Relaxed crystal structures

MoSi2N4 (P-6m2), relaxed in HSE06:
{"group": "P-6m2", "cell": {"a": 2.884, "c": 11.617}, "sites": [["Mo", "1a", 0, 0, 0], ["N", "2h", "1/3", "2/3", 0.106], ["Si", "2h", "1/3", "2/3", 0.2553], ["N", "2i", "2/3", "1/3", 0.2981]]}

Li2SiN2 (Ibam), relaxed in HSE06:
{"group": "Ibam", "cell": {"a": 5.022, "b": 7.948, "c": 4.816}, "sites": [["Li", "8j", 0.0858, 0.3437, 0], ["Si", "4a", 0, 0, 0.25], ["N", "8j", 0.1979, 0.1009, 0]]}

BaSiN2 (C2/c), relaxed in HSE06:
{"group": "C2/c", "cell": {"a": 5.935, "b": 9.942, "c": 4.648, "beta": 108.83}, "sites": [["Ba", "4e", 0, 0.3476, 0.25], ["Si", "4e", 0, 0.9959, 0.25], ["N", "8f", 0.1705, 0.089, 0.0782]]}

Na2BaSi2N4 (C2), relaxed in HSE06:
{"group": "C2", "cell": {"a": 6.863, "b": 10.397, "c": 4.806, "beta": 126.19}, "sites": [["Ba", "2a", 0, 0.348, 0], ["Na", "2a", 0, 0.7564, 0], ["Na", "2b", 0, 0.5766, 0.5], ["Si", "2a", 0, 0.0352, 0], ["Si", "2b", 0, 0.0413, 0.5], ["N", "4c", 0.1694, 0.1243, 0.898], ["N", "4c", 0.1623, 0.9506, 0.3868]]}

BaSiN2 (I222), relaxed in HSE06:
{"group": "I222", "cell": {"a": 6.115, "b": 10.245, "c": 4.801}, "sites": [["Ba", "4g", 0, 0.3145, 0], ["Si", "2a", 0, 0, 0], ["Si", "2c", 0, 0, 0.5], ["N", "8k", 0.1428, 0.0921, 0.7514]]}

Li2BaSi2N4 (P2/m), relaxed in HSE06:
{"group": "P2/m", "cell": {"a": 4.843, "b": 4.7, "c": 5.928, "beta": 108.79}, "sites": [["Ba", "1h", 0.5, 0.5, 0.5], ["Li", "2j", 0.5, 0.2403, 0], ["Si", "2i", 0, 0.2474, 0], ["N", "2m", 0.2626, 0, 0.1552], ["N", "2n", 0.8499, 0.5, 0.1443]]}

KLiSiN2 (Cccm), relaxed in HSE06:
{"group": "Cccm", "cell": {"a": 4.953, "b": 11.45, "c": 4.733}, "sites": [["K", "4f", 0.25, 0.75, 0], ["Li", "4b", 0, 0.5, 0.25], ["Si", "4a", 0, 0, 0.25], ["N", "8l", 0.2001, 0.0733, 0]]}

K2MgSi2N4 (C222), relaxed in HSE06:
{"group": "C222", "cell": {"a": 5.106, "b": 11.45, "c": 4.688}, "sites": [["K", "4k", 0.25, 0.25, 0.2765], ["Mg", "2b", 0, 0.5, 0], ["Si", "2a", 0, 0, 0], ["Si", "2d", 0, 0, 0.5], ["N", "8l", 0.1919, 0.0751, 0.7553]]}

NaLiSiN2 (Ima2), relaxed in HSE06:
{"group": "Ima2", "cell": {"a": 4.738, "b": 4.942, "c": 10.898}, "sites": [["Na", "4b", 0.25, 0.735, 0.205], ["Li", "4a", 0, 0, 0.4756], ["Si", "4a", 0, 0, -0.0112], ["N", "4b", 0.25, 0.2, 0.068], ["N", "4b", 0.25, 0.7987, 0.9157]]}

RbLiSiN2 (Cccm), relaxed in HSE06:
{"group": "Cccm", "cell": {"a": 5.016, "b": 11.9, "c": 4.767}, "sites": [["Rb", "4f", 0.25, 0.75, 0], ["Li", "4b", 0, 0.5, 0.25], ["Si", "4a", 0, 0, 0.25], ["N", "8l", 0.199, 0.0696, 0]]}
